Relaxed structures from a DFT study of the gas-phase silylation CuI + SiH4 → Cu(SiH3) + HI

They can include metastable forms and fragments. Learned potentials proposed many of the starting structures.

The reactants' complex (1 Cu, 4 H, 1 I and 1 Si atoms, singlet), relaxed in ωB97X-D3(BJ):
7
pbc="F F F"
Cu -0.374 -0.8 -1.139
I -1.515 -1.092 -3.207
Si 0.361 0.438 0.88
H 0.52 -0.963 0.216
H -0.508 1.341 0.083
H 1.745 0.944 0.968
H -0.228 0.131 2.199
